Relaxed point defects in Ir3Y13O24 (R-3)

Each is one defect in a periodic cell, named by the atoms that it adds and removes. Nearby atoms may have rearranged, and its site needn't be the most stable one. Unless it was free, the lattice is the bulk crystal's, which may come from another functional.

One interstitial O atom (Ir12O97Y52, charge -2), relaxed in r2SCAN:
161
Lattice="0 11.2682 6.6649 9.7585 -5.6341 6.6649 9.7585 5.6341 -6.6649" pbc="T T T"
Y 8.271 3.863 -3.512
Y 12.072 5.267 -3.544
Y 8.924 7.839 -3.499
O 10.438 3.986 -2.638
O 7.996 5.949 -2.6
O 10.893 7.059 -2.642
O 6.912 2.516 -2.351
O 13.891 4.727 -2.344
O 8.488 9.694 -2.32
Ir 9.769 5.66 -1.559
O 10.933 1.433 -1.024
O 5.535 6.737 -0.954
O 12.798 8.767 -0.982
O 8.679 4.271 -0.472
O 11.499 5.391 -0.457
O 9.098 7.293 -0.462
Y 13.077 0.892 -0.26
Y 8.885 13.585 -0.264
Y 3.346 0.899 -0.21
Y 7.315 2.437 -0.209
Y 4.003 5.11 -0.209
Y 13.747 5.115 -0.174
Y 8.149 9.434 -0.15
Y 12.205 10.891 -0.175
Y 17.038 2.331 -0.148
Y 10.639 3.32 0.16
Y 7.326 6.049 0.184
Y 11.302 7.568 0.192
O 15.236 1.12 0.491
O 5.546 1.19 0.479
O 12.886 3.043 0.489
O 3.152 3.057 0.476
O 5.966 4.199 0.483
O 15.699 4.158 0.468
O 10.401 9.678 0.469
O 8.003 11.599 0.489
O 10.842 12.673 0.484
O 1.829 -0.297 0.968
O 11.688 -0.326 0.973
O 9.109 1.723 0.972
O 18.846 1.714 1.017
O 3.723 7.018 0.972
O 13.44 7.006 0.975
O 6.715 8.177 1.02
O 13.996 10.212 0.975
O 8.524 15.398 0.969
Ir 4.887 2.814 1.585
Ir 14.621 2.783 1.587
Ir 9.751 11.302 1.586
O 6.172 -1.21 2.338
O 0.758 3.713 2.336
O 10.464 3.715 2.306
O 7.732 5.941 2.343
O 17.555 5.901 2.319
O 10.984 7.199 2.323
O 12.636 14.436 2.302
O 16.018 -1.09 2.459
O 5.697 12.029 2.459
O 3.76 1.409 2.656
O 13.495 1.4 2.683
O 6.663 2.542 2.662
O 16.42 2.558 2.651
O 4.233 4.49 2.66
O 13.97 4.456 2.653
O 8.657 9.858 2.656
O 11.525 11.029 2.653
O 9.117 12.971 2.679
Y 8.926 2.177 3.125
Y 3.418 6.63 3.124
Y 13.114 6.588 3.145
Y 17.02 8.05 3.144
Y 13.8 10.706 3.145
Y 8.275 -1.833 3.168
Y 12.047 -0.413 3.157
Y 7.22 8.075 3.169
Y 4.103 10.628 3.155
Y 4.891 -2.79 3.308
Y 0.031 5.612 3.307
Y 9.738 5.621 3.313
Y 5.703 0.624 3.533
Y 2.581 3.201 3.533
Y 12.296 3.172 3.493
Y 6.374 4.618 3.534
Y 16.116 4.648 3.542
Y 10.618 9.074 3.544
Y 11.251 13.122 3.49
Y 15.446 0.664 3.561
Y 7.504 11.65 3.56
O 15.301 6.769 3.768
O 12.862 8.719 3.767
O 15.77 9.856 3.767
O 7.964 0.259 4.029
O 10.855 1.402 4.031
O 5.56 6.758 4.025
O 3.124 8.689 4.03
O 10.378 -1.698 4.07
O 6.049 9.827 4.071
O 6.888 -3.14 4.345
O 13.893 -0.916 4.315
O 8.486 4.023 4.322
O 11.697 5.242 4.275
O 2.038 5.326 4.321
O 9.043 7.525 4.349
O 18.895 7.496 4.271
O 3.614 12.477 4.314
O 13.343 12.607 4.274
Ir 14.644 8.448 4.779
Ir 9.741 -0.015 5.108
Ir 4.909 8.431 5.105
O 12.822 3.106 5.641
O 0.665 9.539 5.638
O 10.928 -4.224 5.71
O 5.529 1.057 5.682
O 6.085 4.251 5.683
O 15.801 4.373 5.705
O 13.498 6.969 5.725
O 16.498 8.196 5.723
O 10.539 9.486 5.708
O 13.936 10.18 5.724
O 17.596 11.488 5.706
O 7.964 11.567 5.712
O 8.662 -1.411 6.206
O 11.49 -0.267 6.193
O 9.106 1.62 6.205
O 3.809 7.064 6.202
O 6.656 8.196 6.206
O 4.253 10.069 6.194
Y 12.216 5.232 6.406
Y 8.221 3.705 6.491
Y 8.987 7.946 6.518
Ir 4.885 2.814 6.666
Ir 14.646 2.873 6.67
Ir 9.819 11.236 6.671
Ir 19.472 11.235 6.667
Y 10.626 -2.329 6.843
Y 11.333 1.908 6.82
Y 2.448 8.848 6.819
Y 6.472 10.355 6.842
Y 7.317 0.36 6.852
Y 5.793 6.147 6.853
Y 15.441 6.42 6.923
Y 12.491 8.773 6.924
Y 16.002 10.153 6.923
O 8.073 5.873 7.134
O 10.447 3.993 7.153
O 10.937 6.99 7.156
O 6.736 2.492 7.638
O 13.967 4.638 7.636
O 14.645 8.447 7.661
O 8.618 9.82 7.683
Ir 9.805 5.625 8.251
O 11.077 1.559 8.969
O 5.635 6.609 8.986
O 12.461 8.774 9.124
O 8.68 4.223 9.315
O 11.568 5.341 9.342
O 9.1 7.297 9.316
Y 14.645 8.449 9.82
Y 10.629 3.416 10.154
Y 7.441 5.988 10.207
Y 11.23 7.398 10.223
